Relaxed structures from a DFT study of Ti on Si's site at the 30° Shockley partial in Si (Fd-3m)

They can include metastable forms and reference structures, such as a clean host or a free molecule. Learned potentials proposed many of the starting structures, and made any amorphous part.

The defect in the dipole's cell (Si575Ti), relaxed in r2SCAN:
576
Lattice="20.5541 -18.8822 0.9265 19.5229 18.8822 -0.7957 0 0 15.3992" pbc="T T T"
Si 12.003 9.029 -0.317
Si 27.56 9.824 -0.265
Si 16.5 5.892 -0.151
Si 25.382 6.67 -0.176
Si 25.358 9.019 -0.185
Si 14.24 9.811 -0.202
Si 14.261 12.178 -0.181
Si 16.549 3.538 -0.086
Si 23.226 3.53 -0.072
Si 23.172 5.882 -0.125
Si 18.726 6.668 -0.123
Si 18.708 9.024 -0.138
Si 20.931 9.806 -0.134
Si 20.939 12.162 -0.105
Si 23.159 12.947 -0.131
Si 16.503 12.952 -0.115
Si 23.194 15.303 -0.065
Si 21.019 2.741 -0.047
Si 16.56 15.311 -0.042
Si 18.802 16.104 -0.017
Si 12.379 -0.41 0.14
Si 18.913 -0.395 0.081
Si 14.55 0.391 0.067
Si 21.119 0.387 0.061
Si 12.42 -2.777 0.265
Si 25.759 -2.746 0.252
Si 28.091 -6.659 0.403
Si 10.286 -6.035 0.435
Si 10.282 -3.726 0.436
Si 30.33 -3.443 0.444
Si 30.326 -5.835 0.504
Si 8.046 -6.727 0.555
Si 5.878 -2.777 0.671
Si 32.6 -2.716 0.829
Si 5.953 -0.397 0.849
Si 3.788 0.4 0.938
Si 39.551 -0.41 1.067
Si 37.361 0.396 1.12
Si 4.068 2.752 1.157
Si 6.334 3.527 1.243
Si 32.821 -0.375 1.282
Si 6.379 5.893 1.319
Si 33.115 3.608 1.433
Si 33.132 5.947 1.479
Si 8.629 6.647 1.518
Si 28.699 6.717 1.608
Si 28.682 9.055 1.629
Si 10.885 9.841 1.576
Si 9.186 -0.625 1.717
Si 10.951 2.694 1.681
Si 30.906 2.875 1.651
Si 13.138 5.88 1.681
Si 26.504 5.896 1.737
Si 15.361 9.031 1.738
Si 13.174 3.517 1.762
Si 26.548 3.543 1.787
Si 19.843 5.881 1.811
Si 15.368 6.67 1.759
Si 22.06 6.664 1.8
Si 22.037 9.016 1.788
Si 17.592 9.81 1.784
Si 24.252 9.798 1.751
Si 24.254 12.147 1.775
Si 17.608 12.169 1.813
Si 19.837 12.952 1.829
Si 28.831 -0.377 1.943
Si 24.479 0.391 1.938
Si 24.35 2.745 1.852
Si 17.678 2.75 1.86
Si 19.897 3.527 1.867
Si 19.887 15.309 1.901
Si 22.113 16.104 1.884
Si 15.596 -0.398 2.04
Si 22.274 -0.399 1.976
Si 11.246 0.368 2.037
Si 17.799 0.4 1.999
Si 17.964 -16.117 2.096
Si 20.19 -15.322 2.078
Si 20.24 -12.964 2.149
Si 20.177 -3.531 2.111
Si 15.723 -2.752 2.126
Si 22.396 -2.752 2.117
Si 15.82 -12.157 2.204
Si 22.47 -12.18 2.167
Si 15.817 -9.808 2.228
Si 22.486 -9.818 2.184
Si 18.035 -9.026 2.191
Si 24.721 -9.04 2.247
Si 18.015 -6.673 2.179
Si 24.711 -6.678 2.222
Si 13.568 -5.904 2.24
Si 20.232 -5.887 2.167
Si 13.525 -3.551 2.19
Si 26.903 -3.526 2.219
Si 11.379 -9.065 2.344
Si 26.942 -5.889 2.301
Si 9.169 -2.884 2.328
Si 29.127 -2.704 2.3
Si 30.891 0.615 2.262
Si 29.213 -9.852 2.398
Si 11.373 -6.727 2.37
Si 31.453 -6.658 2.462
Si 6.942 -5.957 2.5
Si 6.961 -3.619 2.546
Si 33.702 -5.904 2.661
Si 33.745 -3.54 2.736
Si 7.256 0.364 2.698
Si 36.013 -2.775 2.816
Si 2.716 -0.409 2.859
Si 0.525 0.395 2.912
Si 36.289 -0.42 3.038
Si 34.125 0.382 3.131
Si 7.478 2.704 3.151
Si 34.198 2.763 3.308
Si 32.025 6.716 3.423
Si 9.748 3.433 3.536
Si 29.791 3.717 3.542
Si 9.755 5.824 3.477
Si 29.786 6.025 3.544
Si 11.996 9.031 3.532
Si 11.989 6.649 3.578
Si 27.58 9.81 3.584
Si 14.318 2.737 3.728
Si 27.653 2.769 3.714
Si 16.495 5.885 3.7
Si 23.183 5.883 3.722
Si 18.722 6.666 3.727
Si 25.393 6.674 3.671
Si 18.708 9.023 3.711
Si 25.367 9.023 3.664
Si 14.234 9.815 3.65
Si 20.931 9.807 3.716
Si 14.254 12.184 3.675
Si 20.945 12.164 3.743
Si 23.167 12.95 3.716
Si 16.496 12.954 3.741
Si 27.697 0.402 3.84
Si 21.028 2.743 3.801
Si 16.544 3.528 3.767
Si 23.236 3.529 3.775
Si 16.547 15.313 3.818
Si 23.215 15.307 3.78
Si 18.788 16.105 3.84
Si 18.952 -0.381 3.912
Si 25.525 -0.398 3.912
Si 14.438 0.387 3.948
Si 21.162 0.391 3.898
Si 21.276 -16.121 3.995
Si 16.882 -15.316 4.044
Si 23.523 -15.34 4.014
Si 16.846 -3.535 4.05
Si 19.048 -2.73 4.014
Si 12.226 -0.428 4.047
Si 16.915 -12.959 4.11
Si 23.583 -12.987 4.083
Si 19.135 -12.175 4.083
Si 19.142 -9.819 4.112
Si 21.365 -9.03 4.093
Si 21.351 -6.672 4.1
Si 16.899 -5.889 4.103
Si 23.577 -5.896 4.13
Si 23.526 -3.54 4.065
Si 12.414 -2.774 4.122
Si 25.746 -2.745 4.106
Si 25.82 -12.19 4.161
Si 12.495 -9.835 4.239
Si 25.867 -9.82 4.176
Si 14.694 -9.027 4.153
Si 14.689 -6.678 4.153
Si 28.102 -9.039 4.294
Si 28.096 -6.659 4.251
Si 10.243 -5.915 4.292
Si 30.333 -5.84 4.349
Si 10.224 -3.554 4.299
Si 30.345 -3.452 4.287
Si 8.045 -6.726 4.407
Si 5.918 -2.794 4.513
Si 6.132 -0.432 4.636
Si 32.629 -2.736 4.657
Si 3.925 0.388 4.745
Si 30.935 0.612 4.717
Si 32.984 -0.406 5.027
Si 39.491 -0.409 4.958
Si 37.298 0.392 5.022
Si 4.085 2.751 5.002
Si 6.347 3.517 5.077
Si 6.388 5.886 5.16
Si 33.132 3.612 5.254
Si 33.138 5.95 5.324
Si 30.932 2.865 5.372
Si 8.633 6.646 5.363
Si 10.879 9.843 5.43
Si 10.923 2.68 5.545
Si 13.128 5.87 5.534
Si 28.697 6.722 5.507
Si 28.685 9.058 5.505
Si 13.159 3.502 5.616
Si 26.543 3.548 5.638
Si 26.5 5.899 5.594
Si 15.362 6.662 5.609
Si 22.062 6.663 5.646
Si 15.357 9.025 5.585
Si 22.037 9.015 5.636
Si 17.591 9.805 5.633
Si 24.252 9.796 5.6
Si 24.25 12.144 5.629
Si 28.988 -0.357 5.692
Si 17.684 2.748 5.709
Si 24.345 2.747 5.709
Si 19.901 3.528 5.714
Si 19.846 5.882 5.658
Si 17.611 12.164 5.659
Si 19.841 12.95 5.676
Si 19.894 15.308 5.744
Si 22.122 16.105 5.724
Si 15.632 -0.399 5.846
Si 17.827 0.396 5.824
Si 24.445 0.394 5.833
Si 20.181 -15.323 5.934
Si 22.551 -9.865 5.941
Si 20.165 -3.507 5.947
Si 22.249 -0.4 5.855
Si 17.951 -16.121 5.955
Si 20.233 -12.966 6
Si 15.825 -12.155 6.049
Si 22.474 -12.208 6.005
Si 18.008 -9.022 6.023
Si 18.009 -6.668 6.032
Si 20.214 -5.853 5.995
Si 13.533 -3.555 6.04
Si 15.73 -2.752 5.968
Si 22.393 -2.752 5.971
Si 11.089 0.348 5.987
Si 15.799 -9.804 6.065
Si 24.751 -9.033 6.087
Si 24.717 -6.669 6.069
Si 13.574 -5.907 6.084
Si 26.951 -5.878 6.146
Si 26.92 -3.509 6.064
Si 29.156 -2.689 6.134
Si 11.385 -9.067 6.173
Si 11.377 -6.731 6.171
Si 29.208 -9.853 6.251
Si 31.447 -6.656 6.317
Si 9.143 -2.874 6.305
Si 6.936 -5.96 6.354
Si 6.943 -3.623 6.425
Si 33.692 -5.898 6.52
Si 33.73 -3.53 6.603
Si 35.993 -2.766 6.677
Si 2.777 -0.408 6.657
Si 0.585 0.397 6.722
Si 7.091 0.393 6.651
Si 36.151 -0.402 6.935
Si 9.141 -0.622 6.961
Si 33.94 0.413 7.043
Si 7.449 2.723 7.022
Si 34.149 2.772 7.166
Si 9.747 5.83 7.331
Si 32.03 6.718 7.272
Si 9.733 3.441 7.393
Si 29.853 3.547 7.379
Si 29.832 5.907 7.386
Si 11.986 6.65 7.429
Si 11.996 9.03 7.381
Si 27.565 9.824 7.435
Si 16.5 5.89 7.548
Si 25.383 6.67 7.524
Si 25.361 9.019 7.515
Si 14.235 9.811 7.497
Si 14.26 12.178 7.519
Si 27.855 0.426 7.632
Si 14.331 2.737 7.574
Si 27.663 2.77 7.556
Si 16.55 3.534 7.614
Si 23.227 3.53 7.627
Si 23.173 5.882 7.574
Si 18.726 6.667 7.576
Si 18.708 9.024 7.561
Si 20.931 9.806 7.565
Si 20.939 12.162 7.595
Si 23.159 12.948 7.568
Si 16.502 12.952 7.584
Si 23.193 15.304 7.634
Si 25.643 -0.385 7.731
Si 21.019 2.741 7.652
Si 16.559 15.311 7.658
Si 18.801 16.105 7.683
Si 21.289 -16.116 7.839
Si 12.38 -0.411 7.839
Si 18.914 -0.395 7.781
Si 14.551 0.39 7.767
Si 21.119 0.387 7.76
Si 16.849 -15.336 7.899
Si 23.531 -15.327 7.862
Si 23.586 -12.968 7.938
Si 19.11 -12.209 7.936
Si 21.346 -6.528 7.938
Si 16.839 -3.534 7.904
Si 23.549 -3.517 7.914
Si 19.047 -2.747 7.878
Si 16.891 -12.985 7.962
Si 25.828 -12.196 8.006
Si 19.005 -9.869 7.965
Si 25.854 -9.828 8.033
Si 14.704 -9.032 8.014
Ti 21.365 -9.031 7.98
Si 14.68 -6.682 8.008
Si 16.89 -5.888 7.956
Si 23.603 -5.871 7.982
Si 12.422 -2.778 7.965
Si 25.771 -2.731 7.953
Si 12.491 -9.818 8.094
Si 28.09 -9.042 8.149
Si 28.089 -6.66 8.103
Si 10.287 -6.035 8.135
Si 10.284 -3.727 8.135
Si 30.329 -3.444 8.144
Si 30.324 -5.836 8.203
Si 8.048 -6.727 8.255
Si 5.877 -2.775 8.37
Si 32.599 -2.718 8.529
Si 5.952 -0.395 8.549
Si 3.788 0.405 8.641
Si 39.551 -0.41 8.767
Si 37.36 0.395 8.82
Si 4.066 2.759 8.864
Si 6.333 3.528 8.944
Si 32.819 -0.378 8.984
Si 6.38 5.892 9.02
Si 33.113 3.607 9.133
Si 33.131 5.946 9.18
Si 8.629 6.648 9.218
Si 28.7 6.718 9.308
Si 28.686 9.055 9.33
Si 10.881 9.841 9.278
Si 9.186 -0.625 9.416
Si 10.95 2.694 9.38
Si 30.905 2.875 9.352
Si 13.137 5.88 9.38
Si 26.505 5.897 9.437
Si 15.359 9.031 9.436
Si 24.253 9.798 9.449
Si 13.174 3.517 9.461
Si 26.549 3.544 9.487
Si 19.843 5.881 9.51
Si 15.368 6.669 9.458
Si 22.06 6.664 9.5
Si 22.038 9.016 9.487
Si 17.591 9.809 9.483
Si 24.254 12.147 9.474
Si 17.607 12.169 9.512
Si 19.837 12.952 9.529
Si 28.831 -0.376 9.643
Si 24.48 0.392 9.639
Si 17.679 2.747 9.562
Si 24.351 2.746 9.552
Si 19.898 3.527 9.567
Si 19.887 15.309 9.601
Si 22.112 16.105 9.583
Si 15.596 -0.398 9.741
Si 22.274 -0.399 9.676
Si 11.246 0.367 9.736
Si 17.801 0.395 9.703
Si 17.963 -16.119 9.796
Si 20.189 -15.322 9.779
Si 20.17 -3.514 9.825
Si 15.724 -2.752 9.828
Si 22.396 -2.752 9.818
Si 20.238 -12.964 9.852
Si 15.819 -12.159 9.905
Si 22.479 -12.206 9.879
Si 15.796 -9.808 9.944
Si 18.005 -9.025 9.911
Si 18.011 -6.671 9.878
Si 24.715 -6.676 9.927
Si 13.569 -5.905 9.942
Si 20.222 -5.864 9.885
Si 13.526 -3.552 9.891
Si 26.907 -3.523 9.92
Si 22.576 -9.861 10.01
Si 11.384 -9.065 10.048
Si 24.77 -9.039 9.969
Si 26.945 -5.887 10.002
Si 9.169 -2.885 10.027
Si 29.13 -2.702 10.001
Si 30.891 0.615 9.963
Si 29.207 -9.852 10.104
Si 11.374 -6.727 10.071
Si 31.452 -6.658 10.162
Si 6.942 -5.958 10.199
Si 6.961 -3.62 10.245
Si 33.701 -5.905 10.361
Si 33.745 -3.541 10.437
Si 7.257 0.363 10.397
Si 36.013 -2.774 10.517
Si 2.716 -0.409 10.56
Si 0.525 0.395 10.612
Si 36.289 -0.42 10.738
Si 34.125 0.382 10.83
Si 7.478 2.704 10.851
Si 34.198 2.763 11.008
Si 32.025 6.716 11.124
Si 9.748 3.433 11.236
Si 29.791 3.717 11.244
Si 9.755 5.824 11.177
Si 29.785 6.025 11.244
Si 11.996 9.031 11.233
Si 11.989 6.649 11.278
Si 14.234 9.815 11.349
Si 27.58 9.81 11.284
Si 14.318 2.737 11.427
Si 27.653 2.769 11.414
Si 16.495 5.885 11.399
Si 23.183 5.883 11.422
Si 18.721 6.665 11.426
Si 25.393 6.674 11.37
Si 18.707 9.023 11.41
Si 25.367 9.023 11.364
Si 20.931 9.807 11.414
Si 14.254 12.184 11.374
Si 20.945 12.164 11.442
Si 23.167 12.949 11.415
Si 16.496 12.954 11.44
Si 27.697 0.402 11.54
Si 21.027 2.743 11.501
Si 16.543 3.528 11.466
Si 23.235 3.529 11.475
Si 16.547 15.313 11.517
Si 23.215 15.306 11.479
Si 18.787 16.105 11.539
Si 18.953 -0.383 11.623
Si 25.525 -0.398 11.613
Si 14.438 0.387 11.648
Si 21.161 0.391 11.599
Si 21.276 -16.12 11.697
Si 16.882 -15.316 11.744
Si 23.523 -15.339 11.729
Si 19.05 -2.733 11.736
Si 12.226 -0.428 11.746
Si 16.915 -12.959 11.811
Si 23.583 -12.985 11.804
Si 19.135 -12.174 11.785
Si 19.145 -9.818 11.813
Si 21.369 -9.032 11.842
Si 21.353 -6.674 11.802
Si 16.9 -5.89 11.804
Si 23.578 -5.897 11.833
Si 16.847 -3.536 11.753
Si 23.526 -3.54 11.766
Si 12.415 -2.774 11.822
Si 25.746 -2.745 11.806
Si 25.822 -12.19 11.863
Si 12.495 -9.835 11.95
Si 25.879 -9.821 11.903
Si 14.694 -9.027 11.874
Si 14.689 -6.678 11.857
Si 28.109 -9.039 12.012
Si 28.098 -6.659 11.954
Si 10.243 -5.915 11.992
Si 30.335 -5.839 12.05
Si 10.224 -3.554 11.999
Si 30.347 -3.451 11.988
Si 8.045 -6.726 12.106
Si 5.918 -2.795 12.212
Si 6.134 -0.434 12.336
Si 32.63 -2.733 12.359
Si 3.926 0.383 12.447
Si 30.935 0.612 12.419
Si 32.986 -0.403 12.728
Si 39.491 -0.409 12.657
Si 37.299 0.395 12.722
Si 4.088 2.745 12.709
Si 6.349 3.516 12.778
Si 6.388 5.885 12.862
Si 33.133 3.612 12.954
Si 33.139 5.95 13.024
Si 30.932 2.864 13.073
Si 8.634 6.645 13.065
Si 10.886 9.843 13.134
Si 10.923 2.68 13.244
Si 13.128 5.869 13.233
Si 28.695 6.721 13.207
Si 28.681 9.058 13.207
Si 13.159 3.502 13.315
Si 26.541 3.546 13.339
Si 26.499 5.899 13.294
Si 15.362 6.662 13.308
Si 22.062 6.664 13.346
Si 15.359 9.025 13.283
Si 22.036 9.016 13.335
Si 17.592 9.804 13.331
Si 24.251 9.796 13.298
Si 24.249 12.144 13.329
Si 28.987 -0.358 13.392
Si 24.344 2.745 13.41
Si 17.683 2.751 13.41
Si 19.9 3.528 13.414
Si 19.845 5.882 13.357
Si 17.611 12.163 13.359
Si 19.841 12.95 13.375
Si 19.894 15.307 13.443
Si 22.122 16.102 13.423
Si 15.631 -0.399 13.546
Si 17.825 0.4 13.527
Si 24.444 0.391 13.533
Si 20.182 -15.321 13.635
Si 22.247 -0.401 13.555
Si 17.953 -16.117 13.655
Si 20.235 -12.963 13.704
Si 15.825 -12.155 13.749
Si 22.466 -12.176 13.719
Si 18.037 -9.026 13.742
Si 18.014 -6.673 13.731
Si 20.231 -5.888 13.72
Si 13.532 -3.554 13.741
Si 20.174 -3.533 13.665
Si 15.729 -2.753 13.67
Si 22.391 -2.753 13.671
Si 11.089 0.348 13.686
Si 15.82 -9.806 13.779
Si 22.487 -9.814 13.761
Si 24.724 -9.034 13.798
Si 24.718 -6.67 13.773
Si 13.573 -5.907 13.785
Si 26.952 -5.879 13.847
Si 26.919 -3.511 13.764
Si 29.155 -2.69 13.835
Si 11.379 -9.067 13.877
Si 11.377 -6.731 13.872
Si 29.218 -9.854 13.96
Si 31.449 -6.656 14.018
Si 9.143 -2.874 14.005
Si 6.935 -5.961 14.054
Si 6.943 -3.624 14.124
Si 33.694 -5.897 14.22
Si 33.732 -3.529 14.303
Si 35.994 -2.765 14.377
Si 2.777 -0.412 14.356
Si 0.585 0.396 14.421
Si 7.091 0.392 14.351
Si 36.153 -0.401 14.634
Si 9.142 -0.622 14.66
Si 33.945 0.42 14.743
Si 7.451 2.721 14.722
Si 34.158 2.782 14.865
Si 9.749 5.828 15.031
Si 32.029 6.716 14.971
Si 9.735 3.44 15.093
Si 29.85 3.545 15.079
Si 29.83 5.905 15.086
Si 11.987 6.65 15.129
Si 27.85 0.419 15.332
Si 14.331 2.738 15.273
Si 27.66 2.765 15.256
Si 25.637 -0.396 15.431
Si 21.289 -16.118 15.538
Si 16.861 -15.318 15.599
Si 23.53 -15.327 15.562
Si 23.582 -12.966 15.638
Si 19.13 -12.174 15.636
Si 16.84 -3.537 15.603
Si 23.532 -3.535 15.613
Si 19.047 -2.748 15.577
Si 16.908 -12.96 15.662
Si 25.825 -12.194 15.706
Si 19.144 -9.817 15.663
Si 25.848 -9.825 15.733
Si 14.704 -9.033 15.714
Si 21.368 -9.031 15.669
Si 14.682 -6.682 15.707
Si 21.355 -6.673 15.65
Si 16.893 -5.891 15.655
Si 23.582 -5.893 15.68
Si 12.49 -9.819 15.794
Si 28.088 -9.041 15.849
